Relaxed structures from a DFT study of a free-standing (101) film of 6 cation layers cut from polar orthorhombic (Pca21) ZrO2; polar axis c, with 3 H2O taken up on each face and 1 × (H⁺ taken off on the positive face and H⁺ added on the negative face) per 37 Å² cell

They can include metastable forms, forms that only their symmetry keeps from distorting, and reference structures, such as a clean host or a free molecule. Many lattices were held, and may come from another functional. Learned potentials proposed many of the starting structures, and made any amorphous part.

A film (12 H, 30 O and 12 Zr atoms), relaxed in r2SCAN+rVV10:
54
Lattice="5.0622 0 0 0 7.3253 0 0 0 28.1" pbc="T T F"
H 1.368 0.696 6.977
H 1.542 5.247 7.146
O 1.637 0.047 7.633
O 1.431 4.374 7.55
H 3.85 0.811 8.355
H 4.102 3.074 8.605
H 3.297 5.862 8.689
O 4.343 0.893 9.18
O 4.344 3.514 9.429
Zr 1.298 4.116 9.496
O 2.72 5.825 9.459
Zr 1.256 0.279 9.628
O 2.019 2.197 9.583
O 0.344 5.849 10.323
Zr 3.635 2.161 11.061
O 2.367 4.016 11.325
O 2.643 0.174 11.354
O 0.311 1.196 11.439
Zr 3.727 5.619 11.474
O 4.773 3.848 12.048
Zr 1.345 0.324 13.047
O 2.761 2.076 13.044
O 4.698 6.519 13.141
Zr 1.357 3.715 13.244
O 2.332 5.627 13.243
O 0.397 1.996 14.064
O 2.348 0.207 14.931
O 0.334 4.615 14.949
Zr 3.701 5.743 14.879
O 2.736 3.721 15.042
Zr 3.712 1.839 15.069
O 4.715 0.078 15.839
Zr 1.327 3.843 16.669
O 2.645 5.632 16.718
O 2.233 1.858 16.832
O 4.664 2.693 16.837
Zr 1.364 7.265 16.95
O 0.282 5.494 17.66
Zr 3.574 2.004 18.461
O 2.374 3.773 18.494
O 2.897 0.006 18.59
Zr 3.648 5.41 18.743
O 0.38 0.945 18.76
H 0.217 0.196 19.41
O 4.575 3.539 19.6
H 0.478 3.576 19.638
H 1.438 1.58 19.889
O 4.989 6.23 20.295
O 2.228 1.855 20.447
H 1.369 5.72 20.561
O 2.342 5.431 20.719
H 2.449 1.032 20.902
H 2.3 4.505 20.994
H 4.507 6.322 21.123

A film (12 H, 30 O and 12 Zr atoms), relaxed in r2SCAN+rVV10:
54
Lattice="5.0622 0 0 0 7.3253 0 0 0 28.3" pbc="T T F"
H 1.365 0.693 7.013
H 1.54 5.253 7.182
O 1.429 4.379 7.584
O 1.634 0.045 7.669
H 3.847 0.807 8.389
H 4.103 3.067 8.646
H 3.297 5.862 8.727
O 4.341 0.895 9.213
O 4.342 3.515 9.467
Zr 1.296 4.117 9.529
O 2.719 5.826 9.496
O 2.017 2.199 9.616
Zr 1.253 0.28 9.664
O 0.342 5.85 10.36
Zr 3.63 2.162 11.098
O 2.641 0.178 11.389
O 2.362 4.015 11.361
O 0.308 1.2 11.475
Zr 3.723 5.619 11.511
O 4.766 3.851 12.091
Zr 1.341 0.327 13.082
O 2.759 2.078 13.081
O 4.697 6.516 13.177
Zr 1.356 3.719 13.282
O 2.329 5.632 13.273
O 0.4 2.003 14.104
Zr 3.699 5.746 14.914
O 2.344 0.201 14.965
O 0.342 4.625 15.003
Zr 3.706 1.847 15.105
O 2.738 3.734 15.068
O 4.702 0.082 15.868
Zr 1.335 3.844 16.71
O 2.246 1.88 16.838
O 2.652 5.613 16.771
O 4.66 2.717 16.877
Zr 1.364 7.272 16.969
O 0.283 5.508 17.727
Zr 3.576 2.001 18.497
O 2.851 0.025 18.599
O 2.367 3.751 18.599
O 0.404 0.98 18.661
Zr 3.637 5.45 18.79
H 0.504 0.428 19.45
H 0.532 3.609 19.485
O 4.637 3.612 19.645
O 4.731 6.385 20.48
H 1.272 5.862 20.594
O 3.508 1.462 20.746
O 2.165 5.417 20.72
H 3.911 0.544 20.763
H 1.941 4.48 20.769
H 4.164 2.08 21.099
H 4.417 5.962 21.287

A film (12 H, 30 O and 12 Zr atoms), relaxed in r2SCAN+rVV10:
54
Lattice="5.0622 0 0 0 7.3253 0 0 0 28.5" pbc="T T F"
H 1.38 0.7 6.999
H 1.549 5.248 7.16
O 1.437 4.376 7.565
O 1.649 0.049 7.653
H 3.857 0.806 8.376
H 4.112 3.067 8.628
H 3.304 5.863 8.705
O 4.352 0.893 9.2
O 4.353 3.513 9.449
Zr 1.307 4.115 9.511
O 2.729 5.825 9.476
Zr 1.265 0.279 9.648
O 2.029 2.197 9.6
O 0.353 5.848 10.342
Zr 3.642 2.16 11.084
O 2.374 4.017 11.341
O 2.651 0.172 11.373
O 0.322 1.201 11.46
Zr 3.736 5.62 11.49
O 4.778 3.848 12.068
Zr 1.356 0.326 13.069
O 2.767 2.075 13.06
O 4.703 6.525 13.159
Zr 1.366 3.707 13.256
O 2.338 5.623 13.262
O 0.404 1.993 14.091
Zr 3.706 5.74 14.887
O 2.358 0.212 14.954
O 0.335 4.613 14.954
Zr 3.73 1.838 15.117
O 2.732 3.706 15.065
O 4.729 0.065 15.87
Zr 1.31 3.813 16.664
O 2.657 5.644 16.72
O 2.248 1.823 16.899
O 4.669 2.684 16.856
Zr 1.372 7.255 16.97
O 0.294 5.486 17.663
O 2.405 3.793 18.435
Zr 3.55 1.981 18.576
Zr 3.653 5.373 18.7
O 2.89 7.279 18.681
O 0.353 0.892 18.854
H 1.03 1.384 19.377
H 0.586 3.543 19.538
O 4.682 3.571 19.553
H 0.144 7.073 19.933
O 2.37 2.16 20.368
O 4.917 6.247 20.439
H 0.666 5.73 20.594
H 2.449 3.861 20.752
O 2.468 4.867 20.784
H 2.468 1.473 21.035
H 3.065 5.109 21.501
